Relaxed structures: R3m KBrO3(11-20) on R-3 SbI3(0001)

5 cells of KBrO3(11-20) on 3 of SbI3(0001), with [2-201] along [1-210]; the film is strained by +3.9% and +1.6% in the plane and −1.4% along its normal. The learned potential PET-MAD placed the film on the substrate, for up to three pairs of terminations. DFT then relaxed up to 6 Å on each side of the interface, with the rest of the substrate held and the rest of the film rigid, and the same atoms of each slab alone.

The interface (35 Br, 54 I, 35 K, 105 O and 18 Sb atoms), relaxed in r2SCAN+rVV10:
247
Lattice="7.4315 0 0 -3.7157 19.3075 0 0 0 53.76" pbc="T T F"
I 1.218 2.159 7.153
I 4.981 4.308 7.152
I 1.245 6.409 7.153
I 4.934 8.595 7.153
I 1.265 10.744 7.152
I -2.471 12.845 7.153
I 1.218 15.03 7.153
I -2.451 17.18 7.152
I 1.244 19.281 7.153
Sb 0.005 0.001 8.934
Sb 0.004 4.295 8.895
Sb 3.721 6.437 8.934
Sb 3.72 10.731 8.895
Sb 0.006 12.873 8.934
Sb 0.004 17.166 8.895
I 6.226 2.13 10.679
I 2.479 4.321 10.677
I 6.17 6.42 10.683
I 2.51 8.566 10.679
I -1.236 10.757 10.677
I 2.454 12.856 10.683
I -1.205 15.002 10.679
I 2.479 17.193 10.677
I -1.262 19.291 10.683
I 4.919 0.023 14.018
I 1.276 2.164 14.018
I 4.952 4.249 14.018
I 1.203 6.458 14.018
I 4.991 8.6 14.018
I 1.237 10.685 14.018
I 4.919 12.894 14.018
I 1.276 15.036 14.018
I -2.479 17.12 14.018
Sb 3.716 2.145 15.761
Sb 0 4.291 15.821
Sb 0 8.581 15.761
Sb 3.716 10.726 15.821
Sb 3.716 15.017 15.761
Sb 0 17.162 15.821
I 6.195 2.187 17.564
I 2.44 4.271 17.564
I -1.203 6.413 17.564
I 2.479 8.623 17.564
I -1.276 10.707 17.564
I 2.512 12.849 17.564
I -1.237 15.059 17.564
I 2.44 17.143 17.564
I -1.203 19.285 17.564
I 1.223 14.99 20.808
I -2.534 17.231 20.818
I 4.949 0.032 20.88
I 1.174 2.161 20.873
I 1.237 10.736 20.932
I -2.409 12.85 20.876
I 4.92 4.365 20.981
I 1.291 6.498 21.001
I 4.973 8.55 20.963
Sb 7.399 0.047 22.549
Sb -0.009 12.934 22.623
Sb 3.695 15.079 22.625
Sb 3.688 2.181 22.746
Sb 3.759 6.505 22.739
Sb 0.07 8.664 22.768
I -1.257 15.153 24.264
I 6.096 2.093 24.426
I 2.526 17.126 24.366
I 2.425 0.069 24.479
I 2.511 4.26 24.498
I 2.493 8.704 24.476
I -1.173 10.818 24.467
I 2.477 13.038 24.501
I -1.234 6.555 24.599
O 4.575 10.155 27.142
O 0.312 2.57 27.204
O 2.449 6.288 27.165
O 1.617 18.001 27.174
O -0.389 14.003 27.279
Br 6.566 3.395 28.04
Br 1.336 7.201 27.995
Br 3.494 11.074 28.005
Br -1.578 14.903 28.012
O 5.263 2.36 28.113
O 2.131 10.134 28.14
O 4.51 13.922 28.061
Br 0.494 18.854 28.055
K 2.721 3.686 28.229
O -0.006 6.232 28.155
K 4.891 7.548 28.21
K -0.355 11.399 28.224
K 1.996 15.28 28.179
O -0.835 17.862 28.155
K -3.35 19.187 28.211
O 1.993 7.27 29.518
O 4.166 11.083 29.524
O -0.264 3.412 29.584
O -1.051 14.979 29.581
O 1.157 18.84 29.578
O 2.417 1.393 29.698
O 4.658 5.239 29.699
O -0.566 9.077 29.699
O 1.711 12.983 29.701
O 3.89 16.84 29.691
O 0.312 0.544 31.003
Br 1.462 1.754 31.017
K 5.13 1.859 31.038
O 2.547 4.401 31.002
Br 3.697 5.61 31.013
K -0.066 5.736 31.034
O 4.765 8.253 31.022
Br -1.515 9.46 31.016
K 2.143 9.58 31.025
O -0.406 12.111 30.979
Br 0.734 13.333 31.005
K 4.39 13.424 31.019
O 1.799 15.979 31.007
Br 2.942 17.194 31.017
K -0.837 17.301 31.032
O 2.417 1.379 32.33
O 4.646 5.241 32.33
O -0.556 9.102 32.33
O 1.674 12.964 32.33
O 3.903 16.825 32.33
O -0.185 3.311 32.594
O 2.044 7.173 32.594
O 4.274 11.034 32.594
O -0.928 14.896 32.594
O 1.301 18.757 32.594
O 5.163 2.477 33.919
Br 6.299 3.692 33.918
K 2.542 3.776 33.92
O -0.039 6.339 33.919
Br 1.097 7.553 33.918
K 4.772 7.638 33.92
O 2.19 10.2 33.919
Br 3.326 11.415 33.918
K -0.43 11.499 33.92
O 4.42 14.062 33.919
Br -1.876 15.276 33.918
K 1.799 15.361 33.92
O -0.782 17.923 33.919
Br 0.354 19.138 33.918
K -3.403 19.222 33.92
O -0.184 3.31 35.241
O 2.045 7.172 35.241
O 4.275 11.033 35.241
O -0.927 14.895 35.241
O 1.302 18.756 35.241
O 2.416 1.381 35.505
O 4.645 5.242 35.505
O -0.557 9.104 35.505
O 1.673 12.965 35.505
O 3.902 16.826 35.505
O 0.332 0.546 36.83
Br 1.468 1.761 36.829
K 5.143 1.845 36.831
O 2.562 4.408 36.83
Br 3.698 5.623 36.829
K -0.059 5.707 36.831
O 4.791 8.269 36.83
Br -1.504 9.484 36.829
K 2.171 9.568 36.831
O -0.411 12.131 36.83
Br 0.725 13.346 36.829
K 4.4 13.43 36.831
O 1.819 15.992 36.83
Br 2.955 17.207 36.829
K -0.802 17.291 36.831
O 2.417 1.379 38.152
O 4.646 5.241 38.152
O -0.556 9.102 38.152
O 1.674 12.964 38.152
O 3.903 16.825 38.152
O -0.185 3.311 38.416
O 2.044 7.173 38.416
O 4.274 11.034 38.416
O -0.928 14.896 38.416
O 1.301 18.757 38.416
O 5.163 2.477 39.74
Br 6.299 3.692 39.74
K 2.542 3.776 39.742
O -0.039 6.339 39.74
Br 1.097 7.553 39.74
K 4.772 7.638 39.742
O 2.19 10.2 39.74
Br 3.326 11.415 39.74
K -0.43 11.499 39.742
O 4.42 14.062 39.74
Br -1.876 15.276 39.74
K 1.799 15.361 39.742
O -0.782 17.923 39.74
Br 0.354 19.138 39.74
K -3.403 19.222 39.742
O -0.184 3.31 41.063
O 2.045 7.172 41.063
O 4.275 11.033 41.063
O -0.927 14.895 41.063
O 1.302 18.756 41.063
O 2.416 1.381 41.327
O 4.645 5.242 41.327
O -0.557 9.104 41.327
O 1.673 12.965 41.327
O 3.902 16.826 41.327
O 0.314 0.528 42.654
Br 1.473 1.73 42.656
K 5.145 1.819 42.694
O 2.544 4.389 42.654
Br 3.702 5.591 42.656
K -0.057 5.681 42.694
O 4.773 8.251 42.654
Br -1.5 9.453 42.656
K 2.173 9.542 42.694
O -0.429 12.112 42.654
Br 0.73 13.314 42.656
K 4.402 13.404 42.694
O 1.801 15.974 42.654
Br 2.959 17.176 42.656
K -0.8 17.265 42.694
O 2.438 1.34 43.958
O 4.668 5.201 43.958
O -0.534 9.063 43.958
O 1.695 12.924 43.958
O 3.925 16.786 43.958
O -0.235 3.373 44.215
O 1.995 7.235 44.215
O 4.224 11.096 44.215
O -0.978 14.958 44.215
O 1.252 18.819 44.215
K 2.649 3.66 45.458
K 4.878 7.522 45.458
K -0.324 11.384 45.458
K 1.905 15.245 45.458
K -3.296 19.107 45.458
O 5.18 2.403 45.598
O -0.022 6.265 45.598
O 2.208 10.126 45.598
O 4.437 13.988 45.598
O -0.765 17.849 45.598
Br 6.558 3.323 45.751
Br 1.356 7.184 45.751
Br 3.586 11.046 45.751
Br -1.617 14.907 45.751
Br 0.613 18.769 45.751
O 0.221 2.38 46.571
O 2.451 6.242 46.571
O 4.68 10.103 46.571
O -0.522 13.965 46.571
O 1.708 17.826 46.571

The strained slab of R3m KBrO3(11-20) alone (35 Br, 35 K and 105 O atoms), relaxed in r2SCAN+rVV10:
175
Lattice="7.4315 0 0 -3.7157 19.3075 0 0 0 33.6" pbc="T T F"
O 0.2 2.462 7.082
O 2.429 6.324 7.082
O 4.659 10.185 7.082
O -0.543 14.047 7.082
O 1.687 17.909 7.082
Br 6.523 3.355 7.931
Br 1.321 7.216 7.931
Br 3.551 11.078 7.931
Br -1.651 14.939 7.931
Br 0.578 18.801 7.93
O 5.172 2.395 8.067
O -0.03 6.256 8.067
O 2.199 10.118 8.067
O 4.429 13.979 8.067
O -0.773 17.841 8.067
K 2.63 3.715 8.197
K 4.859 7.577 8.197
K -0.343 11.438 8.197
K 1.887 15.3 8.197
K -3.315 19.161 8.197
O -0.256 3.386 9.46
O 1.973 7.247 9.46
O 4.203 11.109 9.46
O -0.999 14.97 9.46
O 1.23 18.832 9.46
O 2.416 1.385 9.673
O 4.645 5.247 9.673
O -0.557 9.108 9.673
O 1.673 12.97 9.673
O 3.902 16.831 9.673
O 0.306 0.546 10.974
Br 1.454 1.758 10.983
K 5.122 1.853 10.969
O 2.535 4.408 10.974
Br 3.684 5.62 10.984
K -0.08 5.715 10.969
O 4.765 8.269 10.974
Br -1.518 9.481 10.983
K 2.149 9.577 10.968
O -0.437 12.131 10.974
Br 0.711 13.343 10.983
K 4.379 13.438 10.968
O 1.792 15.992 10.974
Br 2.94 17.204 10.983
K -0.823 17.299 10.969
O 2.401 1.399 12.305
O 4.631 5.26 12.305
O -0.571 9.122 12.305
O 1.658 12.983 12.305
O 3.888 16.845 12.305
O -0.2 3.331 12.569
O 2.029 7.192 12.569
O 4.258 11.054 12.569
O -0.944 14.915 12.569
O 1.286 18.777 12.569
O 5.147 2.497 13.894
Br 6.284 3.711 13.893
K 2.527 3.795 13.895
O -0.055 6.358 13.894
Br 1.081 7.573 13.893
K 4.757 7.657 13.895
O 2.175 10.22 13.894
Br 3.311 11.434 13.893
K -0.445 11.518 13.895
O 4.404 14.081 13.894
Br -1.891 15.296 13.893
K 1.784 15.38 13.895
O -0.798 17.943 13.894
K -3.418 19.241 13.895
Br 0.338 19.157 13.893
O -0.2 3.329 15.216
O 2.03 7.191 15.216
O 4.259 11.053 15.216
O -0.943 14.914 15.216
O 1.287 18.776 15.216
O 2.401 1.4 15.48
O 4.63 5.261 15.48
O -0.572 9.123 15.48
O 1.657 12.984 15.48
O 3.887 16.846 15.48
O 0.317 0.566 16.805
Br 1.453 1.781 16.804
K 5.128 1.865 16.806
O 2.546 4.427 16.805
Br 3.682 5.642 16.804
K -0.074 5.726 16.806
O 4.776 8.289 16.805
Br -1.52 9.504 16.804
K 2.156 9.588 16.806
O -0.426 12.15 16.805
Br 0.71 13.365 16.804
K 4.385 13.449 16.806
O 1.803 16.012 16.805
Br 2.939 17.227 16.804
K -0.817 17.311 16.806
O 2.401 1.399 18.127
O 4.631 5.26 18.127
O -0.571 9.122 18.127
O 1.658 12.983 18.127
O 3.888 16.845 18.127
O -0.2 3.331 18.391
O 2.029 7.192 18.391
O 4.258 11.054 18.391
O -0.944 14.915 18.391
O 1.286 18.777 18.391
O 5.147 2.497 19.715
Br 6.284 3.711 19.715
K 2.527 3.795 19.717
O -0.055 6.358 19.715
Br 1.081 7.573 19.715
K 4.757 7.657 19.717
O 2.175 10.22 19.715
Br 3.311 11.434 19.715
K -0.445 11.518 19.717
O 4.404 14.081 19.715
Br -1.891 15.296 19.715
K 1.784 15.38 19.717
O -0.798 17.943 19.715
K -3.418 19.241 19.717
Br 0.338 19.157 19.715
O -0.2 3.329 21.038
O 2.03 7.191 21.038
O 4.259 11.053 21.038
O -0.943 14.914 21.038
O 1.287 18.776 21.038
O 2.401 1.4 21.302
O 4.63 5.261 21.302
O -0.572 9.123 21.302
O 1.657 12.984 21.302
O 3.887 16.846 21.302
O 0.299 0.547 22.629
Br 1.458 1.749 22.63
O 2.528 4.409 22.629
Br 3.687 5.611 22.63
O 4.758 8.27 22.629
Br -1.515 9.472 22.63
O -0.444 12.132 22.629
Br 0.715 13.334 22.63
O 1.785 15.993 22.629
Br 2.944 17.195 22.63
K 5.13 1.839 22.669
K -0.072 5.7 22.669
K 2.158 9.562 22.669
K 4.387 13.423 22.669
K -0.815 17.285 22.669
O 2.423 1.359 23.933
O 4.652 5.221 23.933
O -0.55 9.082 23.933
O 1.68 12.944 23.933
O 3.909 16.805 23.933
O -0.25 3.393 24.19
O 1.979 7.254 24.19
O 4.209 11.116 24.19
O -0.993 14.977 24.19
O 1.236 18.839 24.19
K 2.633 3.68 25.433
K 4.863 7.541 25.433
K -0.339 11.403 25.433
K 1.89 15.264 25.433
K -3.312 19.126 25.433
O 5.165 2.423 25.573
O -0.037 6.284 25.573
O 2.192 10.146 25.573
O 4.422 14.007 25.573
O -0.78 17.869 25.573
Br 6.543 3.342 25.726
Br 1.341 7.204 25.726
Br 3.57 11.065 25.726
Br -1.632 14.927 25.726
Br 0.598 18.788 25.726
O 0.206 2.4 26.546
O 2.436 6.261 26.546
O 4.665 10.123 26.546
O -0.537 13.984 26.546
O 1.692 17.846 26.546
